Relaxed structures: Pnma ScAlO3(100) on I4/mmm Sr4As2O(001)

2 cells of ScAlO3(100) on 3 of Sr4As2O(001), with [001] along [010]; the film is strained by +1.1% and −1.8% in the plane and +0.3% along its normal. The learned potential PET-MAD placed the film on the substrate, for up to three pairs of terminations. DFT then relaxed up to 6 Å on each side of the interface, with the rest of the substrate held and the rest of the film rigid, and the same atoms of each slab alone.

The interface (28 Al, 18 As, 93 O, 28 Sc and 36 Sr atoms), relaxed in r2SCAN+rVV10:
203
Lattice="4.8388 0 0 0 14.5165 0 0 0 56" pbc="T T F"
Sr 0.001 0.007 7.29
Sr 0.001 4.846 7.29
Sr 0.001 9.684 7.29
As 2.416 2.415 7.823
As 2.416 7.254 7.823
As 2.416 12.093 7.823
O 0 -0.001 9.894
O 0 4.838 9.894
O 0 9.676 9.894
Sr 2.418 0 10.02
Sr 4.836 2.42 10.022
Sr 2.418 4.838 10.02
Sr 4.836 7.259 10.022
Sr 2.418 9.677 10.02
Sr 4.836 12.098 10.022
As 2.419 2.419 12.278
As 2.419 7.258 12.278
As 2.419 12.097 12.278
Sr 0 0 12.888
Sr 0 4.839 12.888
Sr 0 9.678 12.888
Sr 2.419 2.419 15.39
Sr 2.419 7.258 15.39
Sr 2.419 12.097 15.39
As 0 0 16
As 0 4.839 16
As 0 9.678 16
Sr 2.419 0 18.215
Sr 0 2.419 18.215
O 2.419 2.419 18.215
Sr 2.419 4.839 18.215
Sr 0 7.258 18.215
O 2.419 7.258 18.215
Sr 2.419 9.678 18.215
Sr 0 12.097 18.215
O 2.419 12.097 18.215
As 0 0 20.429
As 0 4.839 20.429
As 0 9.678 20.429
Sr 2.419 2.419 21.039
Sr 2.419 7.258 21.039
Sr 2.419 12.097 21.039
Sr 0 0 23.541
Sr 0 4.839 23.541
Sr 0 9.678 23.541
As 2.419 2.419 24.151
As 2.419 7.258 24.151
As 2.419 12.097 24.151
Sr 0.012 7.258 26.123
O 0.017 4.833 26.197
O 0.016 9.683 26.196
Sr 2.433 4.853 26.283
Sr 2.433 9.663 26.283
Sr 2.409 0 26.475
Sr 0.002 2.453 26.575
Sr 0.002 12.063 26.573
O 4.826 -0.001 26.717
As 2.447 7.258 28.294
As 2.461 2.782 28.882
As 2.461 11.734 28.881
Sr 0.015 5.227 28.952
Sr 0.015 9.29 28.951
Sr 4.783 14.512 29.441
O 0.642 5.603 31.217
O 0.641 8.907 31.215
O 0.645 1.475 31.274
O 0.645 13.034 31.275
Sc 1.48 3.463 31.634
Sc 1.48 11.047 31.635
O 3.357 14.513 31.798
O 3.426 7.254 31.895
Al 3.993 1.697 32.242
O 4.378 3.574 32.245
Sc 1.474 7.255 32.237
O 4.378 10.935 32.245
Al 3.993 12.812 32.243
Al 4.018 5.518 32.278
Al 4.018 8.991 32.278
Sc 1.463 14.513 32.472
O 2.432 2.213 33.093
O 2.458 4.948 33.069
O 2.458 9.56 33.068
O 2.432 12.296 33.094
O 4.831 1.367 33.813
O 0.011 5.856 33.808
O 0.011 8.652 33.807
O 4.831 13.141 33.814
Sc 3.82 3.617 34.355
O 2.132 7.254 34.434
Sc 3.82 10.892 34.355
O 2.122 14.512 34.514
Al 1.529 1.801 34.747
Al 1.552 5.458 34.703
Al 1.552 9.05 34.703
Al 1.529 12.708 34.748
O 0.955 3.618 34.943
O 0.955 10.891 34.943
Sc 4.069 7.254 35.151
Sc 4.063 14.513 35.172
O 3.022 2.264 35.77
O 3.023 4.985 35.76
O 3.023 9.524 35.759
O 3.022 12.244 35.77
O 0.612 1.351 36.338
O 0.611 5.899 36.338
O 0.612 8.609 36.338
O 0.611 13.157 36.338
Sc 1.658 3.625 36.989
Sc 1.658 10.883 36.989
O 3.37 7.254 37.14
O 3.37 14.513 37.14
Al 3.955 1.811 37.366
Al 3.955 5.439 37.366
Al 3.955 9.069 37.366
Al 3.955 12.698 37.366
O 4.54 3.625 37.592
O 4.54 10.883 37.592
Sc 1.414 7.254 37.744
Sc 1.414 14.512 37.744
O 2.46 2.268 38.394
O 2.458 4.981 38.395
O 2.46 9.527 38.394
O 2.458 12.24 38.395
O 0.041 1.352 38.957
O 0.039 5.897 38.959
O 0.041 8.61 38.957
O 0.039 13.155 38.959
Sc 3.833 3.626 39.608
Sc 3.833 10.884 39.608
O 2.12 7.254 39.76
O 2.12 14.512 39.76
Al 1.536 1.81 39.986
Al 1.535 5.44 39.986
Al 1.536 9.068 39.986
Al 1.535 12.698 39.986
O 0.951 3.625 40.213
O 0.951 10.883 40.213
Sc 4.077 7.255 40.364
Sc 4.077 14.513 40.364
O 3.032 2.268 41.013
O 3.031 4.981 41.015
O 3.032 9.527 41.013
O 3.031 12.239 41.015
O 0.612 1.351 41.577
O 0.611 5.899 41.577
O 0.612 8.609 41.577
O 0.611 13.157 41.577
Sc 1.658 3.625 42.227
Sc 1.658 10.883 42.227
O 3.37 7.254 42.379
O 3.37 14.513 42.379
Al 3.955 1.811 42.605
Al 3.955 5.439 42.605
Al 3.955 9.069 42.605
Al 3.955 12.698 42.605
O 4.54 3.625 42.831
O 4.54 10.883 42.831
Sc 1.414 7.254 42.983
Sc 1.414 14.512 42.983
O 2.46 2.268 43.633
O 2.458 4.981 43.634
O 2.46 9.527 43.633
O 2.458 12.24 43.634
O 0.054 1.353 44.186
O 0.053 5.898 44.187
O 0.054 8.611 44.186
O 0.053 13.156 44.187
Sc 3.838 3.626 44.821
Sc 3.838 10.884 44.821
O 2.116 7.253 45.058
O 2.116 14.512 45.058
Al 1.522 1.844 45.235
Al 1.521 5.406 45.235
Al 1.522 9.102 45.235
Al 1.521 12.664 45.235
O 0.932 3.625 45.494
O 0.932 10.883 45.494
Sc 4.119 7.253 45.599
Sc 4.119 14.511 45.599
O 3.052 2.244 46.165
O 3.051 5.006 46.166
O 3.052 9.503 46.165
O 3.051 12.264 46.166
O 0.581 1.366 46.831
O 0.581 5.884 46.832
O 0.581 8.624 46.831
O 0.581 13.142 46.832
Al 3.866 1.926 47.729
Sc 1.589 3.625 47.674
Al 3.866 5.323 47.729
Al 3.866 9.185 47.729
Sc 1.589 10.883 47.674
Al 3.866 12.581 47.729
O 3.627 7.254 47.778
O 3.627 14.512 47.778
O 4.482 3.624 48.136
Sc 1.674 7.255 48.101
O 4.482 10.883 48.136
Sc 1.674 14.513 48.101
O 2.32 1.965 48.689
O 2.32 5.285 48.688
O 2.32 9.224 48.689
O 2.32 12.543 48.688

The strained slab of Pnma ScAlO3(100) alone (28 Al, 84 O and 28 Sc atoms), relaxed in r2SCAN+rVV10:
140
Lattice="4.8388 0 0 0 14.5165 0 0 0 30.72" pbc="T T F"
O 0.775 1.664 6.665
O 0.776 5.587 6.666
O 0.775 8.922 6.665
O 0.776 12.845 6.666
Sc 1.422 3.625 7.239
O 3.459 7.254 7.208
Sc 1.422 10.884 7.239
O 3.459 14.512 7.209
Al 4.067 1.695 7.615
O 4.301 3.625 7.569
Al 4.067 5.556 7.616
Al 4.067 8.953 7.615
O 4.301 10.883 7.569
Al 4.067 12.814 7.616
Sc 1.504 7.256 7.664
Sc 1.504 14.514 7.665
O 2.513 2.252 8.514
O 2.513 4.996 8.515
O 2.513 9.511 8.514
O 2.513 12.255 8.515
O 0.043 1.378 9.178
O 0.042 5.87 9.18
O 0.043 8.636 9.178
O 0.043 13.129 9.18
Sc 3.82 3.626 9.742
Sc 3.82 10.883 9.742
O 2.162 7.254 9.844
O 2.162 14.512 9.844
Al 1.574 1.776 10.108
Al 1.574 5.474 10.108
Al 1.574 9.034 10.108
Al 1.574 12.732 10.108
O 0.982 3.625 10.284
O 0.982 10.883 10.284
Sc 4.095 7.254 10.528
Sc 4.095 14.512 10.528
O 3.044 2.267 11.156
O 3.044 4.983 11.156
O 3.044 9.525 11.156
O 3.044 12.241 11.156
O 0.637 1.351 11.713
O 0.636 5.899 11.714
O 0.637 8.609 11.713
O 0.636 13.157 11.714
Sc 1.683 3.625 12.364
Sc 1.683 10.883 12.364
O 3.395 7.254 12.516
O 3.395 14.512 12.516
Al 3.98 1.81 12.742
Al 3.98 5.439 12.742
Al 3.98 9.069 12.742
Al 3.98 12.697 12.742
O 4.565 3.625 12.968
O 4.565 10.883 12.968
Sc 1.439 7.254 13.12
Sc 1.439 14.512 13.12
O 2.485 2.268 13.769
O 2.483 4.981 13.77
O 2.485 9.526 13.769
O 2.483 12.239 13.77
O 0.066 1.352 14.332
O 0.064 5.897 14.334
O 0.066 8.61 14.332
O 0.064 13.155 14.334
Sc 3.858 3.626 14.983
Sc 3.858 10.884 14.983
O 2.145 7.254 15.135
O 2.145 14.512 15.135
Al 1.561 1.81 15.361
Al 1.56 5.44 15.361
Al 1.561 9.068 15.361
Al 1.56 12.698 15.361
O 0.976 3.625 15.588
O 0.976 10.883 15.588
Sc 4.102 7.255 15.739
Sc 4.102 14.513 15.739
O 3.057 2.268 16.388
O 3.056 4.98 16.391
O 3.057 9.526 16.388
O 3.056 12.239 16.391
O 0.637 1.351 16.952
O 0.636 5.899 16.953
O 0.637 8.609 16.952
O 0.636 13.157 16.953
Sc 1.683 3.625 17.603
Sc 1.683 10.883 17.603
O 3.395 7.254 17.755
O 3.395 14.512 17.755
Al 3.98 1.81 17.981
Al 3.98 5.439 17.981
Al 3.98 9.069 17.981
Al 3.98 12.697 17.981
O 4.565 3.625 18.207
O 4.565 10.883 18.207
Sc 1.439 7.254 18.358
Sc 1.439 14.512 18.358
O 2.485 2.268 19.008
O 2.483 4.981 19.009
O 2.485 9.526 19.008
O 2.483 12.239 19.009
O 0.079 1.353 19.561
O 0.078 5.897 19.562
O 0.079 8.611 19.561
O 0.078 13.156 19.562
Sc 3.863 3.625 20.197
Sc 3.863 10.884 20.197
O 2.141 7.253 20.434
O 2.141 14.512 20.434
Al 1.547 1.844 20.611
Al 1.546 5.406 20.611
Al 1.547 9.102 20.611
Al 1.546 12.664 20.611
O 0.957 3.624 20.87
O 0.957 10.883 20.87
Sc 4.144 7.253 20.974
Sc 4.144 14.511 20.974
O 3.077 2.244 21.541
O 3.076 5.006 21.542
O 3.077 9.502 21.541
O 3.076 12.264 21.542
O 0.606 1.366 22.207
O 0.606 5.884 22.208
O 0.606 8.624 22.207
O 0.606 13.142 22.208
Sc 1.615 3.625 23.05
Sc 1.615 10.883 23.05
Al 3.891 1.926 23.104
Al 3.891 5.323 23.105
Al 3.891 9.184 23.104
Al 3.891 12.581 23.105
O 3.652 7.253 23.153
O 3.652 14.512 23.153
O 4.507 3.624 23.512
Sc 1.699 7.255 23.477
O 4.507 10.882 23.512
Sc 1.699 14.513 23.477
O 2.345 1.965 24.064
O 2.345 5.285 24.064
O 2.345 9.223 24.064
O 2.345 12.543 24.064
